Relaxed structures: P4/mmm MnPt(001) on P63/mmc Ru(10-10)

3 cells of MnPt(001) on 4 of Ru(10-10), with [010] along [1-210]; the film is strained by +0.7% and −4.5% in the plane and +2.1% along its normal. The learned potential PET-MAD placed the film on the substrate, for up to three pairs of terminations. DFT then relaxed up to 6 Å on each side of the interface, with the rest of the substrate held and the rest of the film rigid, and the same atoms of each slab alone.

The interface (24 Mn, 24 Pt and 40 Ru atoms), relaxed in r2SCAN+rVV10:
88
Lattice="-5.3983 0 0 -2.6992 -8.5338 0 0 0 38.4" pbc="T T F"
Ru -5.397 -5.338 6.814
Ru -2.698 -5.338 6.814
Ru -5.397 -1.071 6.814
Ru -2.698 -1.071 6.814
Ru -6.746 -7.471 7.476
Ru -4.047 -7.471 7.476
Ru -4.047 -3.204 7.476
Ru -1.348 -3.204 7.476
Ru -6.749 -5.335 9
Ru -4.05 -5.335 9
Ru -4.05 -1.068 9
Ru -1.35 -1.068 9
Ru -5.399 -7.469 9.769
Ru -2.699 -7.469 9.769
Ru -5.399 -3.202 9.769
Ru -2.699 -3.202 9.769
Ru -5.399 -5.334 11.354
Ru -2.7 -5.334 11.354
Ru -5.399 -1.067 11.354
Ru -2.7 -1.067 11.354
Ru -6.747 -7.481 12.117
Ru -4.049 -7.481 12.117
Ru -4.05 -3.188 12.117
Ru -1.35 -3.188 12.117
Ru -6.749 -5.335 13.661
Ru -4.048 -5.334 13.661
Ru -4.049 -1.068 13.758
Ru -1.349 -1.068 13.758
Ru -5.398 -7.477 14.447
Ru -2.699 -7.477 14.447
Ru -5.398 -3.192 14.447
Ru -2.698 -3.192 14.447
Ru -5.398 -5.335 15.887
Ru -2.699 -5.334 15.889
Ru -5.398 -1.069 16.085
Ru -2.699 -1.066 16.085
Ru -6.748 -7.365 16.751
Ru -4.05 -7.365 16.751
Ru -4.048 -3.304 16.751
Ru -1.348 -3.304 16.751
Mn -5.395 -5.336 18.463
Mn -2.696 -5.336 18.463
Mn -5.397 -8.31 18.687
Mn -2.698 -8.309 18.688
Mn -5.394 -2.36 18.688
Mn -2.695 -2.361 18.689
Pt -6.744 -6.737 20.415
Pt -4.045 -6.737 20.415
Pt -4.047 -3.934 20.414
Pt -1.348 -3.934 20.414
Pt -4.046 -1.068 20.563
Pt -1.347 -1.068 20.563
Mn -5.395 -8.14 22.331
Mn -2.696 -8.14 22.331
Mn -5.395 -5.335 22.299
Mn -2.696 -5.335 22.299
Mn -5.395 -2.53 22.33
Mn -2.696 -2.53 22.331
Pt -6.744 -6.758 24.175
Pt -4.045 -6.758 24.175
Pt -4.045 -3.913 24.175
Pt -1.346 -3.913 24.175
Pt -4.045 -1.068 24.175
Pt -1.346 -1.068 24.175
Mn -5.395 -8.18 26.037
Mn -2.696 -8.18 26.037
Mn -5.395 -5.335 26.037
Mn -2.696 -5.335 26.037
Mn -5.395 -2.491 26.037
Mn -2.696 -2.491 26.037
Pt -6.744 -6.758 27.9
Pt -4.045 -6.758 27.9
Pt -4.045 -3.913 27.9
Pt -1.346 -3.913 27.9
Pt -4.045 -1.068 27.9
Pt -1.346 -1.068 27.9
Mn -5.395 -8.18 29.762
Mn -2.696 -8.18 29.762
Mn -5.395 -5.335 29.762
Mn -2.696 -5.335 29.762
Mn -5.395 -2.491 29.762
Mn -2.696 -2.491 29.762
Pt -6.744 -6.758 31.625
Pt -4.045 -6.758 31.625
Pt -4.045 -3.913 31.625
Pt -1.346 -3.913 31.625
Pt -4.045 -1.068 31.625
Pt -1.346 -1.068 31.625

The strained slab of P4/mmm MnPt(001) alone (24 Mn and 24 Pt atoms), relaxed in r2SCAN+rVV10:
48
Lattice="-5.3983 0 0 -2.6992 -8.5338 0 0 0 26.88" pbc="T T F"
Mn -5.387 -8.18 6.947
Mn -2.688 -8.18 6.947
Mn -5.387 -5.335 6.947
Mn -2.688 -5.335 6.947
Mn -5.387 -2.491 6.947
Mn -2.688 -2.491 6.947
Pt -6.737 -6.757 8.768
Pt -4.038 -6.757 8.768
Pt -4.038 -3.913 8.768
Pt -1.339 -3.913 8.768
Pt -4.038 -1.068 8.768
Pt -1.339 -1.068 8.768
Mn -5.387 -8.18 10.657
Mn -2.688 -8.18 10.657
Mn -5.387 -5.335 10.657
Mn -2.688 -5.335 10.657
Mn -5.387 -2.49 10.657
Mn -2.688 -2.49 10.657
Pt -6.737 -6.757 12.509
Pt -4.038 -6.757 12.509
Pt -4.038 -3.913 12.509
Pt -1.339 -3.913 12.509
Pt -4.038 -1.068 12.509
Pt -1.339 -1.068 12.509
Mn -5.387 -8.18 14.371
Mn -2.688 -8.18 14.371
Mn -5.387 -5.335 14.371
Mn -2.688 -5.335 14.371
Mn -5.387 -2.49 14.371
Mn -2.688 -2.49 14.371
Pt -6.737 -6.757 16.234
Pt -4.038 -6.757 16.234
Pt -4.038 -3.913 16.234
Pt -1.339 -3.913 16.234
Pt -4.038 -1.068 16.234
Pt -1.339 -1.068 16.234
Mn -5.387 -8.18 18.096
Mn -2.688 -8.18 18.096
Mn -5.387 -5.335 18.096
Mn -2.688 -5.335 18.096
Mn -5.387 -2.49 18.096
Mn -2.688 -2.49 18.096
Pt -6.737 -6.757 19.959
Pt -4.038 -6.757 19.959
Pt -4.038 -3.913 19.959
Pt -1.339 -3.913 19.959
Pt -4.038 -1.068 19.959
Pt -1.339 -1.068 19.959
